Relaxed point defects in KYS2 (R-3m)

Each is one defect in a periodic cell, named by the atoms that it adds and removes. Nearby atoms may have rearranged, and its site needn't be the most stable one. Unless it was free, the lattice is the bulk crystal's, which may come from another functional.

One S vacancy (K12S23Y12, charge +2), loosely relaxed in r2SCAN+rVV10:
47
Lattice="-8.0504 2.3239 -7.2667 -2.0126 -8.1338 -7.2667 -10.063 1.162 7.2667" pbc="T T T"
K -10.058 -5.806 -14.523
Y -10.058 -3.254 -11.065
S -6.093 -5.846 -9.425
S -12.021 -2.352 -9.426
S -8.111 -2.352 -9.426
K -4.045 -4.658 -7.284
K -16.097 -4.627 -7.29
K -10.047 -1.154 -7.27
K -6.058 -1.172 -7.284
K -12.149 -4.599 -7.202
K -7.982 -4.609 -7.192
S -12.167 -0.05 -5.179
S -8.037 -6.978 -5.123
S -14.117 -3.496 -5.095
S -10.063 -3.472 -5.123
S -6.013 -3.469 -5.091
S -3.961 -7.003 -5.032
S -18.175 -3.521 -5.031
S -8.047 0.073 -5.03
Y -10.276 1.04 -3.809
Y -5.83 1.05 -3.802
Y -14.038 -5.815 -3.613
Y -10.038 -5.796 -3.641
Y -6.035 -5.811 -3.63
Y -12.108 -2.365 -3.617
Y -16.111 -2.329 -3.608
Y -8.052 -2.32 -3.63
Y -4.021 -2.316 -3.6
Y -14.144 1.156 -3.616
S -8.037 -4.64 -2.158
S -10.058 -1.104 -2.177
S -6.04 -1.098 -2.157
S -12.026 2.3 -2.178
S -12.063 -4.65 -2.14
S -14.101 -1.169 -2.145
S -2.004 -1.159 -2.141
S -16.097 2.337 -2.137
K -12.055 0.012 -0.051
K -10.045 -3.49 -0.024
K -6.068 -3.503 -0.025
K -4.01 0.01 -0.006
K -8.046 -0.085 0.068
S -12.071 -2.238 2.093
S -14.011 1.125 2.086
S -10.044 1.176 2.139
S -8.076 -2.343 2.171
Y -10.039 -1.112 3.653

Y in place of one K atom (K11S24Y13, charge +2), loosely relaxed in r2SCAN+rVV10:
48
Lattice="-8.0504 2.3239 -7.2667 -2.0126 -8.1338 -7.2667 -10.063 1.162 7.2667" pbc="T T T"
Y -10.056 -3.483 -10.977
S -10.067 -5.814 -9.524
S -6.098 -5.784 -9.465
S -12.078 -2.379 -9.488
S -8.06 -2.392 -9.466
K -15.957 -4.664 -7.257
K -12.055 -4.687 -7.268
K -8.1 -4.678 -7.281
K -4.076 -4.563 -7.267
K -10.125 -1.294 -7.277
K -5.989 -1.248 -7.269
S -3.902 -7.047 -5.392
S -18.23 -3.552 -5.396
S -8.053 0.139 -5.387
S -10.109 -3.528 -5.051
S -6.038 -3.484 -5.117
S -12.112 -0.019 -5.111
S -8.109 -6.99 -5.049
S -14.042 -3.511 -5.046
Y -6.073 -5.8 -3.662
Y -8.062 -2.363 -3.661
Y -16.075 -2.309 -3.651
Y -10.055 1.167 -3.718
Y -6.029 1.168 -3.712
Y -14.097 -5.819 -3.559
Y -10.075 -5.816 -3.553
Y -12.065 -2.286 -3.61
Y -4.054 -2.343 -3.618
Y -14.053 1.15 -3.608
S -8.017 -4.634 -2.16
S -14.09 -1.166 -2.154
S -10.018 -1.121 -2.22
S -6.086 -1.139 -2.223
S -12.019 2.341 -2.219
S -12.075 -4.792 -1.878
S -1.896 -1.097 -1.873
S -16.224 2.396 -1.879
K -6.039 -3.487 -0.002
K -10.002 -3.355 0.006
K -12.027 0.027 0.01
K -8.073 0.036 -0.001
K -4.17 0.012 -0.011
Y -0.001 -0.003 -0.003
S -12.068 -2.258 2.196
S -8.049 -2.272 2.219
S -14.028 1.131 2.196
S -10.061 1.163 2.253
Y -10.072 -1.167 3.706

One Y vacancy (K12S24Y11, charge -3), relaxed in r2SCAN+rVV10:
47
Lattice="-8.0504 2.3239 -7.2667 -2.0126 -8.1338 -7.2667 -10.063 1.162 7.2667" pbc="T T T"
Y -10.065 -3.486 -10.904
S -10.065 -5.817 -9.408
S -6.069 -5.808 -9.434
S -8.061 -2.358 -9.437
S -12.035 -2.328 -9.42
K -16.146 -4.634 -7.349
K -4.094 -4.646 -7.262
K -6.064 -1.23 -7.263
K -10.034 -1.103 -7.278
K -12.026 -4.672 -7.192
K -8.11 -4.688 -7.188
K -14 -1.115 -7.247
S -7.886 -7.055 -5.193
S -14.104 -3.484 -5.157
S -10.048 -3.311 -5.193
S -3.993 -6.982 -5.106
S -18.108 -3.486 -5.134
S -6.036 -3.488 -5.114
S -12.066 0.004 -5.077
S -8.036 0.026 -5.105
Y -13.988 -5.806 -3.659
Y -6.136 -5.822 -3.615
Y -12.024 -2.409 -3.638
Y -8.107 -2.41 -3.614
Y -16.093 -2.325 -3.638
Y -4.024 -2.329 -3.637
Y -14.136 1.24 -3.636
Y -10.067 1.152 -3.637
Y -6.033 1.155 -3.638
S -14.095 -1.174 -2.199
S -2.012 -1.169 -2.16
S -6.016 -1.132 -2.155
S -12.237 -4.572 -2.083
S -7.875 -4.552 -2.053
S -10.056 -1.148 -2.116
S -16.112 2.14 -2.082
S -12.055 2.314 -2.119
K -12.011 -6.941 -0.088
K -10.068 -3.543 -0.084
K -12.163 -0.054 -0.028
K -3.954 -0.011 -0.012
K -8.042 0.046 0.076
S -10.236 1.058 2.045
S -12.093 -2.36 2.145
S -8.054 -2.348 2.109
S -14.126 1.157 2.146
Y -10.003 -1.085 3.607

K in place of one Y atom (K13S24Y11, charge -2), relaxed in r2SCAN+rVV10:
48
Lattice="-8.0504 2.3239 -7.2667 -2.0126 -8.1338 -7.2667 -10.063 1.162 7.2667" pbc="T T T"
Y -10.061 -3.492 -10.903
S -10.062 -5.814 -9.403
S -6.072 -5.801 -9.435
S -8.061 -2.362 -9.437
S -12.029 -2.321 -9.419
K -16.122 -4.645 -7.315
K -10.03 -1.081 -7.295
K -12.05 -4.653 -7.226
K -8.084 -4.671 -7.219
K -4.112 -4.636 -7.242
K -6.067 -1.246 -7.245
K -13.988 -1.106 -7.234
S -7.839 -7.077 -5.209
S -10.046 -3.258 -5.21
S -3.988 -6.983 -5.106
S -18.109 -3.484 -5.136
S -14.098 -3.481 -5.148
S -6.04 -3.487 -5.099
S -12.058 0.012 -5.081
S -8.036 0.034 -5.103
Y -14.059 -5.805 -3.659
K -10.059 -5.81 -3.637
Y -6.065 -5.821 -3.614
Y -12.051 -2.357 -3.638
Y -16.099 -2.325 -3.648
Y -8.075 -2.347 -3.613
Y -4.022 -2.325 -3.637
Y -14.108 1.194 -3.635
Y -10.06 1.161 -3.625
Y -6.036 1.165 -3.637
S -14.102 -1.176 -2.192
S -2.006 -1.164 -2.172
S -6.011 -1.128 -2.154
S -12.283 -4.546 -2.066
S -10.06 -1.147 -2.122
S -16.114 2.093 -2.064
S -12.061 2.315 -2.124
S -7.838 -4.53 -2.045
K -12.038 -6.952 -0.053
K -10.068 -3.511 -0.051
K -12.172 -0.058 -0.037
K -8.041 0.02 0.043
K -3.935 -0.015 -0.031
S -10.269 1.042 2.04
S -12.098 -2.362 2.146
S -8.05 -2.341 2.116
S -14.132 1.157 2.145
Y -10.036 -1.143 3.607
